Relaxed crystal structures

NdB3O6 (C2/c), relaxed in r2SCAN:
{"group": "I2/a", "cell": {"a": 7.889, "b": 8.1, "c": 6.369, "beta": 93.85}, "sites": [["Nd", "4e", 0.25, 0.0515, 0], ["B", "4e", 0.25, 0.4712, 0], ["B", "8f", 0.5246, 0.3169, 0.1084], ["O", "8f", 0.5492, 0.1622, 0.0502], ["O", "8f", 0.6479, 0.4374, 0.1406], ["O", "8f", 0.3556, 0.362, 0.1436]]}

NdB3O6 (C2/c), relaxed in PBEsol:
{"group": "I2/a", "cell": {"a": 7.884, "b": 8.078, "c": 6.335, "beta": 94.09}, "sites": [["Nd", "4e", 0.25, 0.0526, 0], ["B", "4e", 0.25, 0.4701, 0], ["B", "8f", 0.525, 0.3163, 0.1097], ["O", "8f", 0.55, 0.1607, 0.0499], ["O", "8f", 0.6478, 0.4386, 0.1415], ["O", "8f", 0.3552, 0.3602, 0.1452]]}

NdB3O6 (Pbcn), relaxed in r2SCAN:
{"group": "Pbcn", "cell": {"a": 11.857, "b": 12.936, "c": 6.344}, "sites": [["Nd", "4c", 0, 0.0945, 0.25], ["Nd", "4c", 0, 0.4067, 0.25], ["B", "8d", 0.2087, 0.2747, 0.1505], ["B", "8d", 0.1861, 0.6087, 0.1315], ["B", "8d", 0.1908, 0.9506, 0.1382], ["O", "8d", 0.1015, 0.2451, 0.1586], ["O", "8d", 0.0903, 0.5609, 0.0779], ["O", "8d", 0.0856, 0.9322, 0.0825], ["O", "8d", 0.2159, 0.0548, 0.1845], ["O", "8d", 0.221, 0.3826, 0.167], ["O", "8d", 0.1957, 0.7154, 0.1322]]}

BO (I-42d), relaxed in r2SCAN:
{"group": "I-42d", "cell": {"a": 4.299, "c": 12.549}, "sites": [["B", "8c", 0, 0, 0.0682], ["O", "8d", 0.1078, 0.25, 0.125]]}

BO (Pnnm), relaxed in r2SCAN:
{"group": "Pnnm", "cell": {"a": 6.239, "b": 5.983, "c": 2.346}, "sites": [["B", "4g", 0.0952, 0.1032, 0], ["O", "4g", 0.1755, 0.1913, 0.5]]}

NdBO3 (R-3c), relaxed in r2SCAN:
{"group": "R-3c", "cell": {"a": 5.111, "c": 17.634}, "sites": [["Nd", "6b", 0, 0, 0], ["B", "6a", 0, 0, 0.25], ["O", "18e", 0.2696, 0, 0.25]]}

NdAl(BO3)2 (R-3), relaxed in r2SCAN:
{"group": "R-3", "cell": {"a": 4.768, "c": 15.659}, "sites": [["Nd", "3a", 0, 0, 0], ["Al", "3b", 0, 0, 0.5], ["B", "6c", 0, 0, 0.2351], ["O", "18f", 0.2542, -0.0583, 0.2387]]}

BO (P21/c), relaxed in r2SCAN:
{"group": "P2_1/a", "cell": {"a": 4.524, "b": 4.973, "c": 4.107, "beta": 114.61}, "sites": [["B", "4e", -0.0138, -0.1384, -0.1321], ["O", "4e", 0.234, -0.1859, -0.2393]]}

BO (Immm), relaxed in r2SCAN:
{"group": "Immm", "cell": {"a": 2.348, "b": 5.784, "c": 7.081}, "sites": [["B", "4i", 0, 0, 0.122], ["O", "4j", 0.5, 0, 0.2234]]}
